Relaxed structures from a DFT study of these cases:
- interstitial F in Mo3Si (Pm-3n)
- off-center F on Si's site in Mo3Si (Pm-3n)
- off-center F on Mo's site in Mo3Si (Pm-3n)

They can include metastable forms and reference structures, such as a clean host or a free molecule. Learned potentials proposed many of the starting structures, and made any amorphous part.

A periodic cell (FMo162Si54), relaxed in r2SCAN:
217
Lattice="14.6531 0 0 0 14.6531 0 0 0 14.6531" pbc="T T T"
Mo 6.119 2.443 0.001
Mo 8.534 2.443 0.001
Mo 6.108 7.329 -0.001
Mo 8.545 7.329 -0.001
Si 0 9.73 0.002
Si 4.888 9.767 0.001
Si 9.765 9.767 0.001
Mo 1.248 12.124 -0.001
Mo 13.405 12.124 -0.001
Mo 3.676 12.198 0.001
Mo 6.11 12.21 0.002
Mo 8.543 12.21 0.002
Mo 10.977 12.198 0.001
F 0 1.168 0.667
Mo 7.327 0.001 1.224
Mo 2.452 4.897 1.213
Mo 7.327 4.887 1.22
Mo 12.201 4.897 1.213
Mo 2.45 9.754 1.226
Mo 7.327 9.767 1.223
Mo 12.203 9.754 1.226
Mo 2.499 14.611 1.251
Mo 12.154 14.611 1.251
Mo 4.889 1.221 2.445
Mo 9.764 1.221 2.445
Si 2.446 2.436 2.443
Si 7.327 2.442 2.445
Si 12.207 2.436 2.443
Mo 4.884 3.663 2.441
Mo 9.769 3.663 2.441
Mo 0 6.099 2.442
Mo 4.887 6.106 2.443
Mo 9.766 6.106 2.443
Si 2.444 7.319 2.442
Si 7.327 7.325 2.442
Si 12.209 7.319 2.442
Mo 0 8.539 2.448
Mo 4.889 8.545 2.445
Mo 9.764 8.545 2.445
Mo 0 10.981 2.442
Mo 4.886 10.988 2.446
Mo 9.767 10.988 2.446
Si 7.327 12.21 2.447
Mo 4.889 13.429 2.444
Mo 9.764 13.429 2.444
Mo 0 3.658 2.462
Si 2.443 12.191 2.451
Si 12.21 12.191 2.451
Mo 0 13.416 2.479
Mo 0 1.204 2.755
Mo 2.446 4.88 3.662
Mo 7.327 4.884 3.663
Mo 12.207 4.88 3.662
Mo 2.444 9.76 3.666
Mo 7.327 9.767 3.665
Mo 12.209 9.76 3.666
Mo 2.459 14.641 3.688
Mo 12.194 14.641 3.688
Mo 7.327 14.65 3.668
Mo 1.23 2.44 4.93
Mo 3.667 2.439 4.892
Mo 6.108 2.442 4.887
Mo 8.545 2.442 4.887
Mo 10.987 2.439 4.892
Mo 13.423 2.44 4.93
Si 0 4.867 4.884
Si 4.886 4.882 4.883
Si 9.767 4.882 4.883
Mo 1.221 7.319 4.883
Mo 3.663 7.323 4.884
Mo 6.106 7.326 4.884
Mo 8.547 7.326 4.884
Mo 10.99 7.323 4.884
Mo 13.432 7.319 4.883
Si 0 9.763 4.883
Si 4.886 9.765 4.886
Si 9.767 9.765 4.886
Mo 1.224 12.195 4.896
Mo 3.666 12.204 4.893
Mo 6.107 12.207 4.889
Mo 8.546 12.207 4.889
Mo 10.987 12.204 4.893
Mo 13.429 12.195 4.896
Si 4.893 14.649 4.891
Si 9.761 14.649 4.891
Si 0 14.607 4.978
Mo 2.446 4.887 6.106
Mo 7.327 4.884 6.105
Mo 12.207 4.887 6.106
Mo 2.445 9.761 6.107
Mo 7.327 9.767 6.107
Mo 12.208 9.761 6.107
Mo 2.454 14.646 6.122
Mo 12.199 14.646 6.122
Mo 7.327 14.651 6.11
Mo 0 1.226 7.345
Mo 4.889 1.221 7.332
Mo 9.764 1.221 7.332
Si 2.447 2.442 7.338
Si 7.327 2.442 7.326
Si 12.206 2.442 7.338
Mo 0 3.673 7.341
Mo 4.887 3.663 7.326
Mo 9.766 3.663 7.326
Mo 0 6.107 7.321
Mo 4.888 6.106 7.324
Mo 9.765 6.106 7.324
Si 2.444 7.326 7.324
Si 7.327 7.326 7.325
Si 12.209 7.326 7.324
Mo 0 8.545 7.317
Mo 4.886 8.547 7.324
Mo 9.767 8.547 7.324
Mo 0 10.98 7.332
Mo 4.886 10.989 7.329
Mo 9.767 10.989 7.329
Si 2.444 12.206 7.329
Si 7.327 12.21 7.33
Si 12.209 12.206 7.329
Mo 4.887 13.43 7.334
Mo 9.766 13.43 7.334
Mo 0 13.422 7.353
Mo 2.448 4.889 8.542
Mo 7.327 4.885 8.545
Mo 12.205 4.889 8.542
Mo 2.446 9.767 8.547
Mo 7.327 9.77 8.548
Mo 12.207 9.767 8.547
Mo 7.327 0 8.551
Mo 2.448 14.65 8.559
Mo 12.205 14.65 8.559
Si 0 0.013 9.769
Si 4.887 0.002 9.776
Si 9.766 0.002 9.776
Mo 3.668 2.445 9.769
Mo 6.108 2.445 9.769
Mo 8.545 2.445 9.769
Mo 10.985 2.445 9.769
Mo 1.224 2.452 9.765
Mo 13.429 2.452 9.765
Si 0 4.896 9.756
Si 4.889 4.886 9.764
Si 9.764 4.886 9.764
Mo 1.222 7.331 9.76
Mo 3.666 7.329 9.763
Mo 6.107 7.329 9.766
Mo 8.546 7.329 9.766
Mo 10.987 7.329 9.763
Mo 13.431 7.331 9.76
Si 0 9.766 9.763
Si 4.886 9.77 9.767
Si 9.767 9.77 9.767
Mo 1.225 12.202 9.764
Mo 3.664 12.21 9.771
Mo 6.106 12.211 9.771
Mo 8.547 12.211 9.771
Mo 10.989 12.21 9.771
Mo 13.428 12.202 9.764
Mo 7.327 0.001 10.992
Mo 2.45 4.895 10.98
Mo 7.327 4.887 10.986
Mo 12.203 4.895 10.98
Mo 2.446 9.768 10.988
Mo 7.327 9.771 10.99
Mo 12.207 9.768 10.988
Mo 2.445 14.65 10.996
Mo 12.208 14.65 10.996
Mo 0 13.409 12.137
Mo 0 1.234 12.191
Mo 4.885 1.225 12.216
Mo 9.768 1.225 12.216
Si 7.327 2.445 12.21
Si 2.447 2.452 12.186
Si 12.206 2.452 12.186
Mo 0 3.692 12.173
Mo 4.891 3.669 12.209
Mo 9.762 3.669 12.209
Mo 0 6.112 12.198
Mo 4.893 6.111 12.204
Mo 9.76 6.111 12.204
Si 2.449 7.339 12.198
Si 7.327 7.33 12.209
Si 12.204 7.339 12.198
Mo 0 8.543 12.204
Mo 4.892 8.551 12.207
Mo 9.761 8.551 12.207
Mo 0 10.968 12.201
Mo 4.888 10.991 12.212
Mo 9.766 10.991 12.212
Si 2.444 12.205 12.211
Si 7.327 12.214 12.211
Si 12.209 12.205 12.211
Mo 4.885 13.432 12.211
Mo 9.768 13.432 12.211
Mo 2.439 0.003 13.448
Mo 7.327 0.002 13.434
Mo 12.214 0.003 13.448
Mo 2.46 4.931 13.411
Mo 7.327 4.889 13.429
Mo 12.193 4.931 13.411
Mo 2.451 9.754 13.43
Mo 7.327 9.77 13.432
Mo 12.202 9.754 13.43
Si 0 14.282 14.468
Mo 3.677 2.465 14.647
Mo 10.976 2.465 14.647
Mo 1.307 2.615 14.558
Mo 13.346 2.615 14.558
Si 0 4.916 14.646
Mo 1.228 7.325 14.648
Mo 13.425 7.325 14.648
Si 4.889 0.001 14.651
Si 9.764 0.001 14.651
Si 4.889 4.892 14.651
Si 9.764 4.892 14.651
Mo 3.674 7.335 14.651
Mo 10.979 7.335 14.651

A periodic cell (FMo162Si54), relaxed in r2SCAN:
217
Lattice="14.6531 0 0 0 14.6531 0 0 0 14.6531" pbc="T T T"
Si 9.76 0.004 0.013
Mo 6.099 2.444 0.001
Mo 8.54 2.445 0.001
Mo 10.986 2.448 0
Si 9.768 4.884 0.002
Mo 8.549 7.32 0.001
Mo 10.985 7.327 0.001
Si 0.013 9.76 0.004
Si 4.893 9.761 -0.001
Si 9.769 9.764 0.001
Mo 13.416 12.144 0.007
Mo 3.689 12.188 0.002
Mo 8.549 12.209 -0.001
Mo 10.977 12.205 0.001
F 0.777 0.777 0.777
Mo 2.445 4.906 1.207
Mo 7.325 4.884 1.221
Mo 12.204 4.893 1.229
Mo 2.448 9.765 1.222
Mo 7.333 9.762 1.222
Mo 12.208 9.76 1.226
Mo 2.674 14.54 1.23
Mo 7.335 14.649 1.227
Mo 12.207 14.649 1.239
Mo 4.906 1.207 2.445
Mo 9.765 1.222 2.448
Si 7.325 2.439 2.441
Si 12.182 2.452 2.449
Mo 4.884 3.656 2.44
Mo 9.763 3.666 2.445
Mo 0.001 6.099 2.444
Mo 4.886 6.102 2.441
Mo 9.764 6.106 2.446
Si 2.441 7.325 2.439
Si 7.327 7.324 2.443
Si 12.212 7.323 2.444
Mo 0.001 8.54 2.445
Mo 4.888 8.539 2.445
Mo 9.77 8.545 2.445
Mo 0 10.986 2.448
Mo 4.896 10.979 2.446
Mo 9.771 10.984 2.447
Si 7.344 12.199 2.448
Si 12.199 12.209 2.445
Mo 9.764 13.428 2.449
Si 2.456 2.456 2.456
Mo 14.648 3.647 2.456
Si 2.449 12.182 2.452
Mo 4.941 13.406 2.458
Mo 14.625 13.406 2.506
Mo 14.54 1.23 2.674
Mo 2.456 14.648 3.647
Mo 12.188 0.002 3.689
Mo 2.44 4.884 3.656
Mo 7.323 4.883 3.663
Mo 12.209 4.888 3.672
Mo 2.445 9.763 3.666
Mo 7.329 9.763 3.665
Mo 12.211 9.765 3.665
Mo 7.341 14.649 3.674
Si 9.761 -0.001 4.893
Mo 1.207 2.445 4.906
Mo 3.656 2.44 4.884
Mo 6.102 2.441 4.886
Mo 8.539 2.445 4.888
Mo 10.979 2.446 4.896
Mo 13.406 2.458 4.941
Si 4.881 4.881 4.881
Si 9.763 4.886 4.886
Si 14.65 4.881 4.885
Mo 1.221 7.325 4.884
Mo 3.663 7.323 4.883
Mo 6.106 7.324 4.885
Mo 8.547 7.325 4.886
Mo 10.989 7.327 4.886
Mo 13.43 7.327 4.886
Si 0.002 9.768 4.884
Si 4.886 9.763 4.886
Si 9.769 9.766 4.887
Mo 1.229 12.204 4.893
Mo 3.672 12.209 4.888
Mo 6.114 12.202 4.895
Mo 8.55 12.204 4.892
Mo 10.99 12.208 4.891
Mo 13.431 12.203 4.893
Si 14.649 14.633 4.936
Si 4.885 14.65 4.881
Mo 2.444 0.001 6.099
Mo 2.441 4.886 6.102
Mo 7.324 4.885 6.106
Mo 12.202 4.895 6.114
Mo 2.446 9.764 6.106
Mo 7.328 9.764 6.107
Mo 12.21 9.766 6.107
Mo 7.325 14.651 6.109
Mo 12.196 14.652 6.117
Mo 4.884 1.221 7.325
Mo 9.762 1.222 7.333
Mo 14.649 1.227 7.335
Si 2.439 2.441 7.325
Si 7.324 2.443 7.327
Si 12.199 2.448 7.344
Mo 4.883 3.663 7.323
Mo 9.763 3.665 7.329
Mo 14.649 3.674 7.341
Mo 4.885 6.106 7.324
Mo 9.764 6.107 7.328
Mo 14.651 6.109 7.325
Si 2.443 7.327 7.324
Si 7.326 7.326 7.326
Si 12.209 7.33 7.328
Mo 0.001 8.549 7.32
Mo 4.886 8.547 7.325
Mo 9.768 8.547 7.327
Mo 0.001 10.985 7.327
Mo 4.886 10.989 7.327
Mo 9.769 10.988 7.329
Si 2.444 12.212 7.323
Si 7.328 12.209 7.33
Si 12.21 12.206 7.327
Mo 4.886 13.43 7.327
Mo 9.767 13.431 7.33
Mo 14.651 13.428 7.339
Mo 2.445 0.001 8.54
Mo 7.32 0.001 8.549
Mo 12.209 -0.001 8.549
Mo 2.445 4.888 8.539
Mo 7.325 4.886 8.547
Mo 2.445 9.77 8.545
Mo 7.327 9.768 8.547
Mo 12.209 9.767 8.549
Mo 12.204 4.892 8.55
Si 0.004 0.013 9.76
Si 4.884 0.002 9.768
Si 9.764 0.001 9.769
Mo 1.222 2.448 9.765
Mo 3.666 2.445 9.763
Mo 6.106 2.446 9.764
Mo 8.545 2.445 9.77
Mo 10.984 2.447 9.771
Mo 13.428 2.449 9.764
Si -0.001 4.893 9.761
Si 4.886 4.886 9.763
Si 9.766 4.887 9.769
Mo 1.222 7.333 9.762
Mo 3.665 7.329 9.763
Mo 6.107 7.328 9.764
Mo 8.547 7.327 9.768
Mo 10.988 7.329 9.769
Mo 13.431 7.33 9.767
Si 0.001 9.769 9.764
Si 4.887 9.769 9.766
Si 9.768 9.768 9.768
Mo 1.226 12.208 9.76
Mo 3.665 12.211 9.765
Mo 6.107 12.21 9.766
Mo 8.549 12.209 9.767
Mo 10.991 12.21 9.768
Mo 13.431 12.205 9.76
Mo 2.448 0 10.986
Mo 7.327 0.001 10.985
Mo 12.205 0.001 10.977
Mo 2.446 4.896 10.979
Mo 7.327 4.886 10.989
Mo 12.208 4.891 10.99
Mo 2.447 9.771 10.984
Mo 7.329 9.769 10.988
Mo 12.21 9.768 10.991
Mo 0.007 13.416 12.144
Mo 4.893 1.229 12.204
Mo 9.76 1.226 12.208
Mo 14.649 1.239 12.207
Si 2.452 2.449 12.182
Si 7.323 2.444 12.212
Si 12.209 2.445 12.199
Mo 0.002 3.689 12.188
Mo 4.888 3.672 12.209
Mo 9.765 3.665 12.211
Mo 4.895 6.114 12.202
Mo 9.766 6.107 12.21
Mo 14.652 6.117 12.196
Si 2.448 7.344 12.199
Si 7.33 7.328 12.209
Si 12.206 7.327 12.21
Mo -0.001 8.549 12.209
Mo 9.767 8.549 12.209
Mo 4.892 8.55 12.204
Mo 0.001 10.977 12.205
Mo 4.891 10.99 12.208
Mo 9.768 10.991 12.21
Si 2.445 12.199 12.209
Si 7.327 12.21 12.206
Si 12.208 12.208 12.208
Mo 4.893 13.431 12.203
Mo 9.76 13.431 12.205
Mo 12.144 0.007 13.416
Mo 2.458 4.941 13.406
Mo 7.327 4.886 13.43
Mo 12.203 4.893 13.431
Mo 2.449 9.764 13.428
Mo 7.33 9.767 13.431
Mo 12.205 9.76 13.431
Mo 2.506 14.625 13.406
Mo 7.339 14.651 13.428
Si 14.418 14.418 14.418
Mo 1.23 2.674 14.54
Mo 3.647 2.456 14.648
Mo 13.406 2.506 14.625
Si 14.633 4.936 14.649
Mo 1.227 7.335 14.649
Mo 3.674 7.341 14.649
Mo 1.239 12.207 14.649
Si 4.936 14.649 14.633
Si 4.881 4.885 14.65
Mo 6.109 7.325 14.651
Mo 13.428 7.339 14.651
Mo 6.117 12.196 14.652

A periodic cell (FMo162Si53), relaxed in r2SCAN:
216
Lattice="14.6531 0 0 0 14.6531 0 0 0 14.6531" pbc="T T T"
Mo 6.114 2.441 -0.001
Mo 8.539 2.441 -0.001
Si 4.887 4.891 -0.001
Si 9.766 4.891 -0.001
Mo 1.218 7.323 0
Mo 3.662 7.33 -0.001
Mo 6.105 7.33 -0.001
Mo 8.548 7.33 -0.001
Mo 10.991 7.33 -0.001
Mo 13.435 7.323 0
Si 0 9.796 0.002
Si 4.884 9.769 0.001
Si 9.769 9.769 0.001
Mo 1.21 12.237 0.01
Mo 3.657 12.203 0.001
Mo 6.102 12.21 0
Mo 8.551 12.21 0
Mo 10.996 12.203 0.001
Mo 13.443 12.237 0.01
F 0 0.774 0.35
Mo 2.444 4.884 1.216
Mo 7.327 4.888 1.221
Mo 12.21 4.884 1.216
Mo 2.441 9.766 1.224
Mo 7.327 9.769 1.222
Mo 12.212 9.766 1.224
Mo 2.501 14.631 1.228
Mo 12.152 14.631 1.228
Mo 7.327 14.651 1.222
Mo 4.895 1.224 2.444
Mo 9.758 1.224 2.444
Si 2.456 2.438 2.447
Si 7.327 2.442 2.442
Si 12.197 2.438 2.447
Mo 4.889 3.664 2.441
Mo 9.764 3.664 2.441
Mo 0 6.092 2.433
Mo 4.883 6.108 2.442
Mo 9.77 6.108 2.442
Si 2.44 7.324 2.441
Si 7.327 7.326 2.442
Si 12.213 7.324 2.441
Mo 0 8.538 2.439
Mo 4.885 8.546 2.443
Mo 9.768 8.546 2.443
Mo 4.887 10.99 2.444
Mo 9.766 10.99 2.444
Si 2.443 12.199 2.448
Si 7.327 12.211 2.443
Si 12.21 12.199 2.448
Mo 4.887 13.432 2.444
Mo 9.766 13.432 2.444
Mo 0 1.187 2.48
Mo 0 3.643 2.454
Mo 0 10.979 2.453
Mo 0 13.403 2.479
Mo 2.444 4.881 3.663
Mo 7.327 4.886 3.663
Mo 12.209 4.881 3.663
Mo 2.443 9.763 3.667
Mo 7.327 9.767 3.664
Mo 12.21 9.763 3.667
Mo 2.458 14.645 3.665
Mo 12.195 14.645 3.665
Mo 7.327 14.651 3.666
Si 0 0 4.877
Mo 1.222 2.435 4.881
Mo 3.668 2.44 4.885
Mo 6.107 2.442 4.886
Mo 8.546 2.442 4.886
Mo 10.985 2.44 4.885
Mo 13.431 2.435 4.881
Si 0 4.875 4.878
Si 4.885 4.883 4.883
Si 9.768 4.883 4.883
Mo 1.22 7.321 4.882
Mo 3.663 7.324 4.884
Mo 6.105 7.326 4.885
Mo 8.548 7.326 4.885
Mo 10.99 7.324 4.884
Mo 13.433 7.321 4.882
Si 0 9.764 4.887
Si 4.884 9.767 4.885
Si 9.769 9.767 4.885
Mo 1.223 12.203 4.895
Mo 3.663 12.207 4.888
Mo 6.107 12.208 4.888
Mo 8.546 12.208 4.888
Mo 10.99 12.207 4.888
Mo 13.43 12.203 4.895
Si 4.886 14.65 4.887
Si 9.767 14.65 4.887
Mo 7.327 -0.001 6.107
Mo 2.444 4.882 6.105
Mo 7.327 4.884 6.104
Mo 12.209 4.882 6.105
Mo 2.442 9.765 6.109
Mo 7.327 9.767 6.107
Mo 12.211 9.765 6.109
Mo 2.441 14.649 6.108
Mo 12.212 14.649 6.108
Mo 0 1.219 7.331
Mo 4.884 1.221 7.328
Mo 9.769 1.221 7.328
Si 2.441 2.439 7.323
Si 7.327 2.441 7.326
Si 12.212 2.439 7.323
Mo 0 3.664 7.324
Mo 4.884 3.663 7.326
Mo 9.769 3.663 7.326
Mo 0 6.104 7.322
Mo 4.884 6.105 7.326
Mo 9.769 6.105 7.326
Si 2.442 7.325 7.326
Si 7.327 7.326 7.326
Si 12.212 7.325 7.326
Mo 0 8.546 7.327
Mo 4.884 8.547 7.327
Mo 9.769 8.547 7.327
Mo 0 10.987 7.332
Mo 4.884 10.989 7.328
Mo 9.769 10.989 7.328
Si 2.441 12.209 7.332
Si 7.327 12.211 7.328
Si 12.212 12.209 7.332
Mo 0 13.43 7.326
Mo 4.883 13.431 7.328
Mo 9.77 13.431 7.328
Mo 7.327 0 8.548
Mo 2.443 4.886 8.544
Mo 7.327 4.885 8.547
Mo 12.21 4.886 8.544
Mo 2.441 9.768 8.548
Mo 7.327 9.769 8.548
Mo 12.212 9.768 8.548
Mo 2.439 -0.001 8.552
Mo 12.214 -0.001 8.552
Si 4.884 0.001 9.769
Si 9.769 0.001 9.769
Mo 1.222 2.445 9.762
Mo 3.663 2.443 9.765
Mo 6.107 2.444 9.767
Mo 8.546 2.444 9.767
Mo 10.99 2.443 9.765
Mo 13.431 2.445 9.762
Si 0 4.888 9.766
Si 4.885 4.885 9.767
Si 9.768 4.885 9.767
Mo 1.221 7.329 9.768
Mo 3.663 7.328 9.768
Mo 6.106 7.329 9.768
Mo 8.547 7.329 9.768
Mo 10.99 7.328 9.768
Mo 13.432 7.329 9.768
Si 0 9.771 9.775
Si 4.883 9.77 9.77
Si 9.77 9.77 9.77
Mo 1.221 12.211 9.771
Mo 3.664 12.212 9.771
Mo 6.107 12.21 9.769
Mo 8.546 12.21 9.769
Mo 10.989 12.212 9.771
Mo 13.432 12.211 9.771
Si 0 14.644 9.785
Mo 2.451 -0.001 10.999
Mo 7.327 0 10.989
Mo 12.202 -0.001 10.999
Mo 2.443 4.886 10.986
Mo 7.327 4.887 10.988
Mo 12.21 4.886 10.986
Mo 2.442 9.773 10.99
Mo 7.327 9.77 10.99
Mo 12.211 9.773 10.99
Mo 0 1.227 12.16
Mo 4.891 1.227 12.208
Mo 9.762 1.227 12.208
Si 2.446 2.445 12.203
Si 7.327 2.444 12.209
Si 12.207 2.445 12.203
Mo 0 3.667 12.194
Mo 4.888 3.667 12.209
Mo 9.765 3.667 12.209
Mo 0 6.11 12.217
Mo 4.884 6.11 12.209
Mo 9.769 6.11 12.209
Si 2.44 7.335 12.208
Si 7.327 7.329 12.211
Si 12.213 7.335 12.208
Mo 4.884 8.549 12.21
Mo 9.769 8.549 12.21
Mo 0 8.557 12.215
Mo 0 11.01 12.213
Mo 4.884 10.992 12.211
Mo 9.769 10.992 12.211
Si 2.439 12.213 12.217
Si 7.327 12.213 12.212
Si 12.214 12.213 12.217
Mo 4.887 13.434 12.21
Mo 9.766 13.434 12.21
Mo 0 13.455 12.24
Mo 7.327 -0.001 13.432
Mo 2.446 4.898 13.426
Mo 7.327 4.889 13.431
Mo 12.207 4.898 13.426
Mo 2.439 9.771 13.435
Mo 7.327 9.771 13.432
Mo 12.214 9.771 13.435
Mo 2.463 14.649 13.437
Mo 12.19 14.649 13.437
Si 4.882 -0.001 14.647
Si 9.771 -0.001 14.647
Mo 1.275 2.474 14.637
Mo 3.673 2.461 14.649
Mo 10.98 2.461 14.649
Mo 13.378 2.474 14.637
Si 0 4.841 14.65

A periodic cell (FMo161Si54), relaxed in r2SCAN:
216
Lattice="14.6531 0 0 0 14.6531 0 0 0 14.6531" pbc="T T T"
Mo 1.219 2.435 0.031
Mo 3.665 2.435 0.031
Mo 6.106 2.435 0.005
Mo 8.547 2.44 0.003
Mo 10.99 2.44 0.003
Mo 13.432 2.435 0.005
Si -0.001 4.873 0.006
Si 4.885 4.873 0.006
Si 9.769 4.882 0.002
Mo 6.105 7.321 0
Mo 8.547 7.323 -0.001
Mo 10.99 7.323 -0.001
Mo 13.433 7.321 0
Si 0.029 14.647 0.01
Si 4.855 14.647 0.01
Mo 2.442 4.865 1.229
Mo 7.326 4.883 1.223
Mo 12.212 4.883 1.223
Mo 2.442 9.736 1.201
Mo 7.328 9.763 1.218
Mo 12.209 9.763 1.218
Mo 7.336 14.651 1.218
Mo 12.202 14.651 1.218
Mo 2.442 14.619 1.416
Si 2.442 12.114 2.305
Mo 9.769 1.223 2.444
Si 7.323 2.441 2.447
Si 12.214 2.441 2.447
Mo 0.003 3.656 2.45
Mo 4.882 3.656 2.45
Mo 9.769 3.663 2.442
Mo -0.001 6.099 2.443
Mo 4.886 6.099 2.443
Mo 9.769 6.106 2.442
Si 2.442 7.311 2.438
Si 7.326 7.326 2.443
Si 12.212 7.326 2.443
Mo 0 8.542 2.438
Mo 4.885 8.542 2.438
Mo 9.769 8.546 2.442
Mo 4.886 10.981 2.425
Mo 9.769 10.988 2.44
Mo 14.651 10.981 2.425
Si 7.335 12.207 2.441
Si 12.202 12.207 2.441
Mo 4.931 13.421 2.405
Mo 9.769 13.432 2.44
Mo 14.607 13.421 2.405
Mo 4.897 1.202 2.45
Mo 14.64 1.202 2.45
Si 2.442 2.377 2.497
Mo 7.347 0.001 3.657
Mo 12.19 0.001 3.657
Mo 2.442 4.884 3.671
Mo 7.329 4.887 3.664
Mo 12.209 4.887 3.664
Mo 2.442 9.757 3.654
Mo 7.324 9.771 3.663
Mo 12.213 9.771 3.663
F 2.442 13.845 4.099
Si 4.938 0.048 4.885
Si 9.769 0.002 4.89
Si 14.6 0.048 4.885
Mo 8.55 2.448 4.887
Mo 10.987 2.448 4.887
Mo 1.221 2.464 4.909
Mo 3.663 2.464 4.909
Mo 6.114 2.457 4.89
Mo 13.424 2.457 4.89
Si 0 4.888 4.884
Si 4.884 4.888 4.884
Si 9.769 4.888 4.884
Mo 1.221 7.334 4.882
Mo 3.664 7.334 4.882
Mo 6.105 7.328 4.885
Mo 8.548 7.33 4.885
Mo 10.989 7.33 4.885
Mo 13.433 7.328 4.885
Si 4.886 9.777 4.878
Si 9.769 9.771 4.883
Si 14.651 9.777 4.878
Mo 1.198 12.18 4.897
Mo 3.687 12.18 4.897
Mo 6.108 12.217 4.88
Mo 8.55 12.211 4.885
Mo 10.987 12.211 4.885
Mo 13.43 12.217 4.88
Mo 2.442 0.104 6.004
Mo 7.331 0.006 6.11
Mo 12.207 0.006 6.11
Mo 2.442 4.9 6.112
Mo 7.329 4.891 6.108
Mo 12.208 4.891 6.108
Mo 2.442 9.785 6.096
Mo 7.327 9.772 6.103
Mo 12.211 9.772 6.103
Mo 4.889 1.236 7.33
Mo 9.769 1.224 7.332
Mo 14.648 1.236 7.33
Si 2.442 2.436 7.337
Si 7.329 2.45 7.332
Si 12.208 2.45 7.332
Mo 0 3.673 7.335
Mo 4.884 3.673 7.335
Mo 9.769 3.668 7.327
Mo 0.001 6.112 7.327
Mo 4.884 6.112 7.327
Mo 9.769 6.109 7.328
Si 2.442 7.336 7.327
Si 7.325 7.331 7.327
Si 12.212 7.331 7.327
Mo 0.002 8.554 7.323
Mo 4.882 8.554 7.323
Mo 9.769 8.551 7.327
Mo 0.003 10.996 7.322
Mo 4.881 10.996 7.322
Mo 9.769 10.993 7.327
Si 7.324 12.215 7.325
Si 12.213 12.215 7.325
Si 2.442 12.259 7.315
Mo 4.891 13.44 7.316
Mo 9.769 13.434 7.331
Mo 14.646 13.44 7.316
Mo 2.442 0.017 8.513
Mo 7.327 4.888 8.55
Mo 12.211 4.888 8.55
Mo 2.442 9.783 8.536
Mo 7.326 9.771 8.545
Mo 12.211 9.771 8.545
Mo 7.324 0.003 8.551
Mo 12.213 0.003 8.551
Mo 2.442 4.883 8.555
Si 0.016 -0.001 9.762
Si 4.869 -0.001 9.762
Si 9.769 0.001 9.77
Mo 1.222 2.439 9.777
Mo 3.663 2.439 9.777
Mo 6.104 2.443 9.775
Mo 8.547 2.444 9.773
Mo 10.99 2.444 9.773
Mo 13.434 2.443 9.775
Si 0 4.885 9.774
Si 4.884 4.885 9.774
Si 9.769 4.885 9.771
Mo 1.222 7.327 9.768
Mo 3.662 7.327 9.768
Mo 6.105 7.327 9.769
Mo 8.547 7.327 9.769
Mo 10.99 7.327 9.769
Mo 13.432 7.327 9.769
Si -0.001 9.77 9.763
Si 4.885 9.77 9.763
Si 9.769 9.771 9.767
Mo 1.221 12.216 9.76
Mo 3.663 12.216 9.76
Mo 6.106 12.216 9.766
Mo 8.547 12.212 9.768
Mo 10.991 12.212 9.768
Mo 13.432 12.216 9.766
Mo 2.442 0.003 11.008
Mo 7.322 0.001 10.992
Mo 12.215 0.001 10.992
Mo 2.442 4.877 10.997
Mo 7.325 4.884 10.992
Mo 12.212 4.884 10.992
Mo 2.442 9.77 10.978
Mo 7.327 9.768 10.987
Mo 12.211 9.768 10.987
Mo 0.006 1.218 12.221
Mo 4.878 1.218 12.221
Mo 9.769 1.22 12.211
Si 2.442 2.416 12.242
Si 7.324 2.442 12.215
Si 12.213 2.442 12.215
Mo 0.004 3.659 12.219
Mo 4.88 3.659 12.219
Mo 9.769 3.663 12.214
Mo 0.001 6.101 12.213
Mo 4.883 6.101 12.213
Mo 9.769 6.104 12.211
Si 2.442 7.319 12.209
Si 7.325 7.324 12.21
Si 12.212 7.324 12.21
Mo -0.001 8.545 12.206
Mo 4.885 8.545 12.206
Mo 9.769 8.547 12.209
Mo 0 10.987 12.199
Mo 4.884 10.987 12.199
Mo 9.769 10.989 12.208
Si 2.442 12.225 12.204
Si 7.326 12.209 12.207
Si 12.211 12.209 12.207
Mo 0.003 13.431 12.209
Mo 4.881 13.431 12.209
Mo 9.769 13.432 12.21
Mo 2.442 4.871 13.441
Mo 7.327 4.881 13.434
Mo 12.21 4.881 13.434
Mo 2.442 9.76 13.418
Mo 7.328 9.765 13.429
Mo 12.21 9.765 13.429
Mo 7.318 14.651 13.432
Mo 12.219 14.651 13.432
Mo 2.442 14.639 13.541
Mo 1.221 7.313 14.649
Mo 3.664 7.313 14.649
Si 4.887 9.76 14.643
Si 14.65 9.76 14.643
Mo 1.209 12.192 14.625
Mo 3.675 12.192 14.625
Mo 6.111 12.205 14.642
Mo 13.426 12.205 14.642
Si 9.769 0 14.65
Si 9.769 9.766 14.651
Mo 8.548 12.209 14.651
Mo 10.989 12.209 14.651
